Relaxed structures from a DFT study of Te on As's site at the extrinsic stacking fault on (111) in GaAs (F-43m)

They can include metastable forms, forms that only their symmetry keeps from distorting, and reference structures, such as a clean host or a free molecule. Many lattices were held, and may come from another functional. Learned potentials proposed many of the starting structures, and made any amorphous part.

A periodic cell with the fault and a point defect at one site (83 As, 84 Ga and 1 Te atoms, charge +1), relaxed in r2SCAN:
168
Lattice="12.0318 -6.9465 0 0 13.8931 0 0 0 22.9622" pbc="T T T"
Ga 10.021 -3.47 0
Ga 6.023 3.477 0
Ga 2.006 10.412 0
Ga 4.195 -0.106 0.059
Ga 2.006 3.686 0.06
Ga 11.849 6.84 0.059
As 6.019 -3.476 2.442
As 10.02 -3.469 2.446
As 8.025 -0.002 2.443
As 6.024 3.477 2.447
As 10.025 3.47 2.443
As 0 6.949 2.442
As 4.012 6.948 2.443
As 8.019 6.945 2.443
As 2.006 10.41 2.447
As 4.024 -0.008 2.481
As 2.006 3.487 2.481
As 12.02 6.938 2.481
Ga 12.017 -4.622 3.268
Ga 6.037 -1.17 3.284
Ga 10.029 -1.153 3.268
Ga 4.028 2.324 3.269
Ga 8.026 2.311 3.268
Ga 12.028 2.314 3.268
Ga 2.006 5.812 3.285
Ga 6.015 5.793 3.268
Ga 10.007 5.776 3.285
Ga 4.017 9.26 3.268
Ga 8.019 9.258 3.268
Ga 2.006 12.716 3.268
As 8.023 -4.633 5.717
As 6.023 -1.163 5.728
As 10.029 -1.159 5.717
As 0.001 2.314 5.717
As 4.013 2.315 5.717
As 8.023 2.313 5.717
As 2.007 5.794 5.728
As 6.017 5.788 5.717
As 10.022 5.784 5.729
As 0.001 9.261 5.717
As 4.013 9.261 5.717
As 2.007 12.733 5.717
Ga 4.014 -2.319 6.542
Ga 8.029 -2.32 6.546
Ga 2.007 1.156 6.538
Ga 6.02 1.156 6.542
Ga 10.029 1.157 6.541
Ga 0.001 4.632 6.542
Ga 4.013 4.632 6.542
Ga 8.017 4.626 6.547
Ga 2.007 8.109 6.546
Ga 6.018 8.103 6.541
Ga 10.026 8.103 6.542
Ga 0 11.574 6.542
As 10.028 -5.791 9.007
As 4.012 -2.317 9.007
As 8.025 -2.318 9.009
As 2.006 1.156 9.003
As 6.017 1.156 9.007
As 10.028 1.156 9.005
As 0.001 4.629 9.007
As 4.012 4.63 9.007
As 8.02 4.628 9.01
As 2.006 8.105 9.01
As 6.017 8.103 9.005
As 0.001 11.576 9.007
Ga 2.006 -1.159 9.822
Ga 6.018 -1.16 9.822
Ga 10.028 -1.158 9.823
Ga 0.001 2.314 9.822
Ga 4.011 2.314 9.822
Ga 8.023 2.312 9.823
Ga 2.006 5.788 9.822
Ga 6.015 5.789 9.823
Ga 10.026 5.786 9.822
Ga -0.001 9.261 9.823
Ga 4.013 9.261 9.823
Ga 8.022 9.259 9.823
As 2.006 -1.159 12.274
As 6.018 -1.16 12.274
As 10.028 -1.157 12.274
As 0.001 2.314 12.274
As 4.012 2.315 12.274
As 8.024 2.313 12.274
As 12.03 2.314 12.274
As 2.006 5.79 12.274
As 6.016 5.79 12.274
As 10.026 5.787 12.274
As 4.014 9.261 12.274
As 8.021 9.26 12.274
Ga 6.017 -3.475 13.095
Ga 10.025 -3.473 13.085
Ga 4.012 -0.002 13.089
Ga 8.022 -0.002 13.094
Ga 2.006 3.474 13.089
Ga 6.019 3.474 13.085
Ga 10.027 3.472 13.094
Ga 0 6.946 13.095
Ga 4.011 6.946 13.094
Ga 8.021 6.945 13.094
Ga 2.006 10.416 13.085
Ga -0.001 13.891 13.091
As 10.018 -3.468 15.555
As 4.013 -0.002 15.561
As 8.023 0 15.565
As 2.006 3.475 15.561
As 6.026 3.478 15.555
As 10.027 3.472 15.566
As -0.001 6.947 15.566
As 4.012 6.947 15.566
As 8.02 6.947 15.566
As 12.03 6.945 15.562
As 2.006 10.409 15.555
As 6.016 10.418 15.566
Ga 8.021 -4.632 16.381
Ga 12.022 -4.625 16.355
Ga 6.019 -1.159 16.376
Ga 10.028 -1.157 16.381
Ga 4.023 2.322 16.354
Ga 8.022 2.315 16.381
Ga 2.006 5.791 16.376
Ga 6.016 5.789 16.381
Ga 10.025 5.787 16.377
Ga 0 9.261 16.381
Ga 4.012 9.262 16.381
Ga 2.006 12.722 16.354
As 8.021 -4.632 18.841
As 12.002 -4.614 18.816
As 6.026 -1.164 18.836
As 10.027 -1.157 18.84
As 4.042 2.333 18.815
As 8.022 2.315 18.84
As 2.006 5.8 18.836
As 6.016 5.789 18.841
As 10.017 5.783 18.837
As 0 9.261 18.841
As 4.012 9.261 18.841
As 2.006 12.7 18.816
Ga 2.007 1.158 19.434
Ga 4.029 -2.318 19.652
Ga 8.03 -2.32 19.663
Ga 6.027 1.143 19.652
Ga 10.027 1.158 19.658
Ga 0.008 4.647 19.652
Ga 4.004 4.647 19.652
Ga 8.014 4.626 19.664
Ga 12.015 4.629 19.652
Ga 2.007 8.113 19.663
Ga 6.017 8.103 19.659
Ga 10.017 8.091 19.652
As 8.026 -2.317 22.12
As 12.005 -2.286 22.114
Te 2.006 1.158 22.121
As 6.057 1.167 22.114
As 10.027 1.158 22.116
As 8.018 4.629 22.121
As 12.021 4.591 22.114
As 4.039 4.661 22.115
As 2.006 8.108 22.121
As 6.017 8.104 22.116
As 9.987 8.113 22.115
As 4.023 11.539 22.114
Ga 8.047 -0.009 22.952
Ga 12.028 0.026 22.951
Ga 10.008 3.456 22.953
Ga 7.997 6.938 22.953
Ga 4.016 6.972 22.953
Ga 6.037 10.403 22.951
